Relaxed crystal structures

Mg2Al2SbSe5 (P-3m1), relaxed in r2SCAN+rVV10:
{"group": "P-3m1", "cell": {"a": 3.897, "c": 37.299}, "sites": [["Sb", "2d", "1/3", "2/3", 0.0226], ["Se", "2c", 0, 0, 0.1166], ["Al", "2d", "2/3", "1/3", 0.1446], ["Se", "2d", "2/3", "1/3", 0.2059], ["Mg", "2c", 0, 0, 0.2437], ["Se", "2d", "1/3", "2/3", 0.2861], ["Mg", "2d", "2/3", "1/3", 0.3286], ["Se", "2c", 0, 0, 0.3663], ["Al", "2c", 0, 0, 0.4277], ["Se", "2d", "2/3", "1/3", 0.4556]]}

Mg2Al2SbSe5 (R-3m), relaxed in r2SCAN+rVV10:
{"group": "R-3m", "cell": {"a": 3.898, "c": 112.024}, "sites": [["Sb", "6c", 0, 0, 0.6742], ["Se", "6c", 0, 0, 0.0389], ["Al", "6c", 0, 0, 0.7149], ["Se", "6c", 0, 0, 0.7353], ["Mg", "6c", 0, 0, 0.0812], ["Se", "6c", 0, 0, 0.4287], ["Mg", "6c", 0, 0, 0.7761], ["Se", "6c", 0, 0, 0.122], ["Al", "6c", 0, 0, 0.1425], ["Se", "6c", 0, 0, 0.8184]]}

Cs2BiSbSe4 (P21), relaxed in r2SCAN+rVV10:
{"group": "P2_1", "cell": {"a": 7.764, "b": 10.044, "c": 7.512, "beta": 101.8}, "sites": [["Cs", "2a", 0.6453, 0.5614, 0.0372], ["Cs", "2a", 0.3388, 0.4353, 0.4688], ["Sb", "2a", 0.9021, 0.3349, 0.6065], ["Bi", "2a", 0.0803, 0.6682, 0.8904], ["Se", "2a", 0.8106, 0.5791, 0.5552], ["Se", "2a", 0.1687, 0.4127, 0.9585], ["Se", "2a", 0.676, 0.2512, 0.7862], ["Se", "2a", 0.3235, 0.7506, 0.7067]]}

RbSbSe2 (P21/c), relaxed in r2SCAN+rVV10:
{"group": "P2_1/c", "cell": {"a": 7.041, "b": 10.366, "c": 7.449, "beta": 104.83}, "sites": [["Rb", "4e", 0.6616, 0.5412, 0.2929], ["Sb", "4e", 0.9191, 0.3252, 0.8833], ["Se", "4e", 0.8351, 0.5578, 0.7764], ["Se", "4e", 0.6534, 0.2582, 0.0455]]}
